Relaxed surfaces of GaFeMn4 (Cmmm)

Miller indices refer to the conventional cell with roughly a = 11.2 Å, b = 3.8 Å, c = 3.7 Å. A slab's termination, or an adsorbate's site, needn't be the most stable one. Unless it was free, the lattice is the bulk crystal's, which may come from another functional.

A (100) slab (2 Fe, 2 Ga and 8 Mn atoms, net moment 1.6 μB), relaxed in r2SCAN with the first 6 atoms held:
12
Lattice="3.8054 0 0 0 3.8207 0 0 0 23.6534" pbc="T T F"
Ga 0 0 5.943
Fe 1.903 1.91 6.02
Mn 1.903 0 7.758
Mn 0 1.91 7.76
Mn 0 0 9.647
Mn 1.903 1.91 9.643
Fe 1.903 0 11.488
Ga 0 1.91 11.479
Mn 0 0 13.294
Mn 1.903 1.91 13.308
Mn 1.903 0 15.18
Mn 0 1.91 15.173

A (100) slab with C added as an adsorbate (1 C, 8 Fe, 8 Ga and 32 Mn atoms, net moment 6.7 μB), relaxed in r2SCAN with the first 24 atoms held:
49
Lattice="0 7.6413 0 -7.6107 -3.8207 0 0 0 23.6534" pbc="T T F"
Ga -3.805 0 5.943
Ga 0 0 5.943
Ga -3.805 3.821 5.943
Ga 0 3.821 5.943
Fe -5.708 -1.91 6.02
Fe -5.708 1.91 6.02
Fe -1.903 1.91 6.02
Fe -1.903 5.731 6.02
Mn -3.805 -1.91 7.76
Mn -5.708 0 7.758
Mn -1.903 0 7.758
Mn -3.805 1.91 7.76
Mn 0 1.91 7.76
Mn -5.708 3.821 7.758
Mn -1.903 3.821 7.758
Mn 0 5.731 7.76
Mn -5.708 -1.91 9.643
Mn -3.805 0 9.647
Mn 0 0 9.647
Mn -5.708 1.91 9.643
Mn -1.903 1.91 9.643
Mn -3.805 3.821 9.647
Mn 0 3.821 9.647
Mn -1.903 5.731 9.643
Ga -3.805 -1.91 11.475
Fe -5.705 0 11.485
Fe -1.902 0 11.475
Ga -3.805 1.91 11.475
Ga 0 1.898 11.491
Fe -5.709 3.821 11.475
Fe -1.905 3.821 11.485
Ga 0 5.744 11.49
Mn -5.713 -1.921 13.301
Mn -3.796 0 13.262
Mn 0 0 13.33
Mn -5.713 1.92 13.301
Mn -1.897 1.9 13.301
Mn -3.815 3.821 13.262
Mn 0 3.821 13.275
Mn -1.897 5.741 13.301
Mn -3.805 -1.91 15.128
Mn -3.805 1.91 15.128
Mn -5.676 0 15.165
Mn -1.949 0 15.169
Mn 0 1.967 15.157
Mn -5.662 3.821 15.169
Mn -1.934 3.821 15.165
Mn 0 5.674 15.157
C 0 -0.001 15.363

A (100) slab with O added as an adsorbate (8 Fe, 8 Ga, 32 Mn and 1 O atoms, net moment 6.2 μB), relaxed in r2SCAN with the first 24 atoms held:
49
Lattice="0 7.6413 0 -7.6107 -3.8207 0 0 0 23.6534" pbc="T T F"
Ga -3.805 0 5.943
Ga 0 0 5.943
Ga -3.805 3.821 5.943
Ga 0 3.821 5.943
Fe -5.708 -1.91 6.02
Fe -5.708 1.91 6.02
Fe -1.903 1.91 6.02
Fe -1.903 5.731 6.02
Mn -3.805 -1.91 7.76
Mn -5.708 0 7.758
Mn -1.903 0 7.758
Mn -3.805 1.91 7.76
Mn 0 1.91 7.76
Mn -5.708 3.821 7.758
Mn -1.903 3.821 7.758
Mn 0 5.731 7.76
Mn -5.708 -1.91 9.643
Mn -3.805 0 9.647
Mn 0 0 9.647
Mn -5.708 1.91 9.643
Mn -1.903 1.91 9.643
Mn -3.805 3.821 9.647
Mn 0 3.821 9.647
Mn -1.903 5.731 9.643
Ga -3.806 -1.893 11.469
Fe -5.725 0 11.504
Fe -1.885 0 11.502
Ga -3.806 1.893 11.469
Ga 0 1.911 11.49
Fe -5.728 3.821 11.481
Fe -1.883 3.821 11.479
Ga 0 5.731 11.49
Mn -3.805 3.821 13.2
Mn -5.708 -1.913 13.316
Mn -3.805 0 13.33
Mn -5.708 1.913 13.316
Mn -1.903 1.913 13.311
Mn -7.598 3.821 13.32
Mn -0.015 3.821 13.32
Mn -1.903 5.728 13.311
Mn -5.701 0 15.198
Mn -1.912 0 15.2
Mn -3.801 1.933 15.209
Mn -0.004 1.908 15.18
Mn -5.7 3.821 15.235
Mn -1.908 3.821 15.23
Mn -3.801 5.709 15.209
Mn -0.004 5.733 15.18
O -3.802 3.821 16.011

A (100) slab with O added as an adsorbate (8 Fe, 8 Ga, 32 Mn and 1 O atoms, net moment 5.7 μB), relaxed in r2SCAN with the first 24 atoms held:
49
Lattice="0 7.6413 0 -7.6107 -3.8207 0 0 0 23.6534" pbc="T T F"
Ga -3.805 0 5.943
Ga 0 0 5.943
Ga -3.805 3.821 5.943
Ga 0 3.821 5.943
Fe -5.708 -1.91 6.02
Fe -5.708 1.91 6.02
Fe -1.903 1.91 6.02
Fe -1.903 5.731 6.02
Mn -3.805 -1.91 7.76
Mn -5.708 0 7.758
Mn -1.903 0 7.758
Mn -3.805 1.91 7.76
Mn 0 1.91 7.76
Mn -5.708 3.821 7.758
Mn -1.903 3.821 7.758
Mn 0 5.731 7.76
Mn -5.708 -1.91 9.643
Mn -3.805 0 9.647
Mn 0 0 9.647
Mn -5.708 1.91 9.643
Mn -1.903 1.91 9.643
Mn -3.805 3.821 9.647
Mn 0 3.821 9.647
Mn -1.903 5.731 9.643
Fe -5.708 -0.025 11.484
Fe -1.903 0 11.506
Ga -3.794 1.91 11.471
Ga -0.006 1.91 11.494
Fe -5.708 3.845 11.484
Fe -1.903 3.821 11.506
Ga -3.8 5.731 11.494
Ga -0.012 5.731 11.471
Mn -5.708 1.91 13.215
Mn -7.604 0.001 13.312
Mn -3.812 0.001 13.312
Mn -1.913 1.91 13.337
Mn -7.604 3.819 13.312
Mn -3.812 3.819 13.312
Mn -1.893 5.731 13.337
Mn -5.708 -1.91 13.352
Mn -7.595 -1.91 15.2
Mn -3.821 -1.91 15.2
Mn -1.903 0 15.205
Mn -7.595 1.91 15.223
Mn -3.821 1.91 15.223
Mn -1.903 3.821 15.205
Mn -5.708 0.015 15.263
Mn -5.708 3.806 15.263
O -5.708 1.911 16.021

A (100) slab (8 Fe, 8 Ga and 32 Mn atoms, net moment 6.4 μB), relaxed in r2SCAN with the first 24 atoms held:
48
Lattice="0 7.6413 0 -7.6107 -3.8207 0 0 0 23.6534" pbc="T T F"
Ga -3.805 0 5.943
Ga 0 0 5.943
Ga -3.805 3.821 5.943
Ga 0 3.821 5.943
Fe -5.708 -1.91 6.02
Fe -5.708 1.91 6.02
Fe -1.903 1.91 6.02
Fe -1.903 5.731 6.02
Mn -3.805 -1.91 7.76
Mn -5.708 0 7.758
Mn -1.903 0 7.758
Mn -3.805 1.91 7.76
Mn 0 1.91 7.76
Mn -5.708 3.821 7.758
Mn -1.903 3.821 7.758
Mn 0 5.731 7.76
Mn -5.708 -1.91 9.643
Mn -3.805 0 9.647
Mn 0 0 9.647
Mn -5.708 1.91 9.643
Mn -1.903 1.91 9.643
Mn -3.805 3.821 9.647
Mn 0 3.821 9.647
Mn -1.903 5.731 9.643
Ga -3.805 -1.91 11.477
Fe -5.709 0 11.488
Fe -1.902 0 11.488
Ga -3.805 1.91 11.477
Ga 0 1.91 11.477
Fe -5.709 3.821 11.488
Fe -1.902 3.821 11.487
Ga 0 5.731 11.477
Mn -5.708 -1.911 13.307
Mn -3.805 0 13.292
Mn 0 0 13.293
Mn -5.708 1.911 13.307
Mn -1.903 1.91 13.306
Mn -3.805 3.821 13.292
Mn 0 3.821 13.293
Mn -1.903 5.731 13.306
Mn -5.708 0 15.189
Mn -1.903 0 15.188
Mn -3.805 1.911 15.167
Mn 0 1.91 15.167
Mn -5.708 3.821 15.189
Mn -1.902 3.821 15.189
Mn -3.805 5.73 15.167
Mn 0 5.731 15.167
